Relaxed point defects in PbO (Pbcm)

Each is one defect in a periodic cell, named by the atoms that it adds and removes. Nearby atoms may have rearranged, and its site needn't be the most stable one. Unless it was free, the lattice is the bulk crystal's, which may come from another functional.

O in place of one Pb atom (O33Pb31, charge +2), loosely relaxed in r2SCAN+rVV10:
64
Lattice="-5.9298 0 9.4127 5.9298 0 9.4127 -5.9298 11.0169 0" pbc="T T T"
Pb -1.469 2.728 1.137
Pb -6.565 10.951 3.328
O -0.836 2.123 3.444
Pb -4.436 8.149 3.42
O -5.133 5.972 3.518
O -6.601 8.781 3.458
O 1.433 0.306 3.612
Pb -1.347 5.742 3.565
O -6.72 10.663 5.549
O -0.73 4.821 5.589
Pb -4.586 5.644 5.839
Pb -7.277 8.435 5.81
O 0.898 2.188 5.868
Pb -1.332 2.655 5.878
O -5.119 7.82 5.873
Pb -1.366 8.416 5.992
Pb -4.489 11.001 6.059
Pb -4.526 2.994 8.095
O -0.812 3.27 8.204
Pb -1.385 5.44 8.226
Pb -7.307 5.498 8.182
O 0.752 6.06 8.199
O -6.736 8.87 8.169
Pb 4.53 0.011 8.348
O 0.699 0.574 8.286
Pb 1.345 2.735 8.25
O -6.717 3.336 8.265
O -5.152 6.007 8.288
Pb -4.581 8.205 8.263
Pb -1.463 0.003 8.376
O -0.813 8.896 8.391
O -5.093 0.7 8.542
O -4.735 0.759 9.982
O -5.091 2.097 10.421
O -0.87 5.013 10.536
Pb 1.317 5.546 10.526
Pb 1.335 0.062 10.606
O 0.79 2.283 10.635
Pb -1.398 2.813 10.597
O 0.776 7.737 10.587
O -5.174 7.771 10.613
Pb -7.326 8.333 10.557
Pb -1.456 8.274 10.64
O -6.846 10.536 10.602
Pb -4.547 5.584 10.686
O -1.458 10.592 10.837
O -6.635 4.77 10.955
Pb 1.341 2.768 12.91
Pb -1.38 5.485 12.941
Pb -7.378 10.99 12.923
O 0.802 0.544 12.995
Pb -4.521 2.552 13.005
O -0.842 3.289 12.969
O -5.091 6.141 12.962
Pb -4.602 8.327 12.968
O -6.817 8.775 12.976
Pb 1.37 0.085 15.169
Pb -1.386 2.824 15.309
O -0.846 5.048 15.34
Pb -4.547 5.609 15.276
O -5.158 7.809 15.318
O 0.796 2.257 15.391
O -6.722 10.604 15.441
Pb -4.579 8.276 17.727

O in place of one Pb atom (O33Pb31, charge +4), loosely relaxed in r2SCAN+rVV10:
64
Lattice="-5.9298 0 9.4127 5.9298 0 9.4127 -5.9298 11.0169 0" pbc="T T T"
Pb -1.543 2.806 1.315
O 0.817 0.679 3.271
O -6.743 8.957 3.351
O -0.786 3.372 3.529
Pb -4.559 8.28 3.455
Pb -1.423 0.036 3.62
Pb -1.324 5.547 3.61
O -5.135 6.04 3.583
O 0.803 2.228 5.785
Pb -7.257 8.349 5.83
Pb -1.367 8.394 5.824
O -6.684 10.575 5.807
Pb -1.383 2.892 5.897
O -0.791 5.097 5.856
Pb -4.492 5.587 5.903
O -5.123 7.783 5.852
Pb 1.439 0.08 5.961
Pb 1.419 2.923 8.111
O -4.809 0.191 8.203
O 0.955 0.565 8.235
Pb -4.68 2.426 8.238
O -0.773 3.336 8.195
Pb -1.354 5.536 8.22
Pb -7.253 5.698 8.176
O -5.064 6.125 8.21
Pb -4.515 8.294 8.172
O -6.75 8.792 8.181
Pb -7.273 10.986 8.206
O 0.8 6.06 8.273
Pb -1.037 10.96 8.379
O -0.814 8.877 8.557
O -2.481 10.694 10.106
O -6.614 4.774 10.212
Pb 1.44 0.312 10.406
O 0.984 2.401 10.461
Pb -1.296 2.857 10.536
Pb -4.511 5.557 10.481
O -6.513 10.521 10.498
O -5.072 7.775 10.557
Pb -7.198 8.313 10.566
O -0.849 5.039 10.657
Pb 1.355 5.539 10.665
O 0.737 7.719 10.653
Pb -1.513 8.104 10.684
O -5.213 2.005 10.769
O -5.083 0.633 11.206
O 1.082 0.448 12.591
Pb -1.197 0.032 12.719
O -5.103 6.036 12.9
Pb -4.499 8.219 12.889
O -0.71 3.186 12.952
Pb -1.321 5.368 13.012
O -6.671 8.886 12.997
Pb 1.459 2.711 13.061
Pb -4.529 2.989 13.067
Pb -1.375 2.634 15.233
O 0.824 2.043 15.268
Pb -4.569 10.852 15.331
Pb -4.535 5.776 15.375
O -5.127 7.94 15.356
O -0.672 4.749 15.584
O -6.869 10.614 15.596
O -1.041 2.067 17.749
Pb -4.507 8.283 17.896

O in place of one Pb atom (O33Pb31, charge +3, atomic moments summing to 0.9 μB), loosely relaxed in r2SCAN+rVV10:
64
Lattice="-5.9298 0 9.4127 5.9298 0 9.4127 -5.9298 11.0169 0" pbc="T T T"
Pb -1.565 2.785 1.201
O 0.913 0.641 3.142
Pb -4.585 8.299 3.444
O -6.763 8.913 3.367
O -0.812 3.31 3.456
Pb -7.362 11.007 3.47
Pb -1.365 5.497 3.643
O -5.18 6.076 3.557
O 0.792 2.27 5.745
O -6.702 10.616 5.713
O -0.827 5.023 5.839
Pb -7.285 8.422 5.815
Pb -1.394 2.81 5.925
Pb -4.537 5.638 5.882
O -5.143 7.833 5.857
Pb 1.385 0.092 6.04
Pb -1.347 8.419 5.961
Pb -4.54 2.56 8.102
O -4.525 0.316 8.159
O 0.815 0.56 8.171
O -0.835 3.284 8.212
Pb -7.275 5.76 8.163
O -5.082 6.157 8.199
Pb -4.576 8.335 8.214
O -6.789 8.806 8.2
Pb 1.349 2.776 8.31
Pb -1.381 5.491 8.262
O 0.792 5.999 8.256
O -0.682 8.788 8.307
Pb -7.381 10.991 8.297
Pb -0.678 10.967 8.416
O -6.628 4.728 10.14
O -1.424 10.622 10.347
O 0.788 2.276 10.542
Pb -4.55 5.573 10.457
Pb -1.46 8.299 10.53
Pb 1.344 0.056 10.597
Pb -1.401 2.819 10.598
O -0.862 5.015 10.644
O -5.169 7.749 10.569
O 0.781 7.758 10.59
Pb -7.317 8.309 10.63
O -6.834 10.528 10.578
O -5.037 2.015 10.742
Pb 1.33 5.568 10.663
O -4.767 0.735 11.168
Pb -7.38 10.99 12.816
O 0.709 0.567 12.898
Pb 1.335 2.737 12.948
Pb -1.384 5.458 12.943
O -5.134 5.938 12.881
Pb -4.567 8.152 12.917
O -0.824 3.273 12.988
O -6.725 8.844 13.002
Pb -4.568 3.07 13.131
Pb -4.505 10.974 15.123
O 0.873 2.17 15.305
Pb -1.363 2.667 15.285
O -5.119 7.811 15.296
Pb -4.563 5.661 15.411
O -0.712 4.805 15.6
O -6.739 10.661 15.618
O -0.869 2.119 17.771
Pb -4.435 8.193 17.784

O in place of one Pb atom (O33Pb31, charge +1, atomic moments summing to 0.8 μB), loosely relaxed in r2SCAN+rVV10:
64
Lattice="-5.9298 0 9.4127 5.9298 0 9.4127 -5.9298 11.0169 0" pbc="T T T"
Pb -1.375 2.796 1.129
Pb -4.562 8.344 3.391
O -0.71 3.149 3.464
Pb -1.304 5.37 3.542
O -5.13 6.099 3.506
O -6.747 8.781 3.497
Pb -7.139 10.964 3.454
O 0.902 0.386 3.658
Pb -4.525 5.68 5.761
O 0.885 2.216 5.895
Pb -1.296 2.763 5.902
O -0.742 4.948 5.871
O -5.11 7.837 5.887
Pb -7.297 8.313 5.87
Pb -1.352 8.335 5.919
O -6.781 10.52 5.896
Pb -4.576 10.986 5.962
Pb -4.505 3.016 8.034
O -6.693 3.309 8.221
O -0.785 3.258 8.237
Pb -7.246 5.51 8.22
Pb -1.331 5.462 8.231
O -5.062 5.989 8.236
O 0.824 6.072 8.248
Pb -4.568 8.201 8.248
O 0.727 0.521 8.283
Pb 1.371 2.682 8.275
O -6.747 8.756 8.266
O -0.808 8.843 8.325
Pb -7.385 10.942 8.294
Pb -1.384 10.973 8.327
O -5.085 0.729 8.551
O -4.756 0.764 9.975
O -5.031 2.098 10.429
O 0.811 2.222 10.636
Pb -1.374 2.801 10.593
O -6.661 4.931 10.589
O -0.782 4.981 10.583
Pb -4.516 5.57 10.64
Pb 1.374 5.597 10.585
O -5.129 7.738 10.619
O 0.765 7.78 10.583
Pb -7.309 8.264 10.615
Pb -1.48 8.254 10.601
O -6.834 10.472 10.641
O -1.473 10.528 10.625
Pb -4.611 11.005 10.581
Pb 1.374 2.722 12.887
Pb -1.353 5.48 12.926
Pb -7.356 10.961 12.909
O 0.799 0.517 13.004
Pb -4.481 2.54 13.018
O -0.777 3.277 12.957
O -5.091 6.021 12.96
Pb -4.578 8.212 12.971
O -6.753 8.789 13.001
Pb 1.368 0.043 15.16
Pb -1.364 2.838 15.277
O -0.752 5.025 15.292
Pb -4.522 5.591 15.332
O -5.117 7.778 15.322
O 0.821 2.217 15.38
O -6.711 10.547 15.405
Pb -4.567 8.285 17.73

O in place of one Pb atom (O33Pb31, charge +5, atomic moments summing to 0.9 μB), loosely relaxed in r2SCAN+rVV10:
64
Lattice="-5.9298 0 9.4127 5.9298 0 9.4127 -5.9298 11.0169 0" pbc="T T T"
Pb -1.62 2.853 1.296
O 0.855 0.676 3.223
O -6.771 8.992 3.327
O -0.817 3.349 3.495
Pb -4.58 8.3 3.454
O -5.14 6.058 3.579
Pb -1.501 0.025 3.672
Pb -1.32 5.548 3.661
O 0.786 2.254 5.777
O -5.116 7.81 5.85
Pb -1.38 8.378 5.839
O -6.696 10.593 5.798
Pb -1.405 2.892 5.948
O -0.778 5.08 5.86
Pb -4.484 5.614 5.885
Pb -7.255 8.346 5.859
Pb 1.431 0.088 5.996
Pb -4.692 2.453 8.129
Pb 1.42 2.921 8.14
Pb -7.242 5.705 8.138
O -4.81 0.213 8.19
O 0.942 0.573 8.233
O -0.776 3.333 8.202
Pb -1.354 5.539 8.245
O -5.053 6.136 8.194
Pb -4.508 8.303 8.177
O -6.75 8.803 8.174
Pb -7.294 10.985 8.232
O 0.8 6.076 8.289
Pb -1.05 10.976 8.352
O -0.821 8.91 8.571
O -6.598 4.718 10.126
O -2.471 10.727 10.126
Pb 1.442 0.292 10.405
Pb -4.512 5.539 10.443
O 0.986 2.389 10.469
O -6.51 10.505 10.494
Pb -1.301 2.845 10.551
O -5.074 7.747 10.562
Pb -7.195 8.291 10.557
O -0.836 5.029 10.658
Pb 1.365 5.554 10.675
O 0.736 7.725 10.655
Pb -1.52 8.126 10.675
O -5.154 1.952 10.758
O -4.94 0.677 11.225
O 1.112 0.42 12.592
Pb -7.099 11.009 12.724
O -5.088 5.944 12.889
Pb -4.493 8.159 12.887
Pb 1.468 2.695 13.049
O -0.705 3.189 12.956
Pb -1.32 5.378 12.993
O -6.667 8.842 13
Pb -4.576 3.092 13.14
Pb -1.39 2.643 15.19
O 0.808 2.024 15.254
Pb -4.568 10.821 15.329
Pb -4.518 5.794 15.444
O -5.133 7.933 15.361
O -0.651 4.731 15.586
O -6.868 10.604 15.578
O -1.051 2.073 17.78
Pb -4.513 8.315 17.923
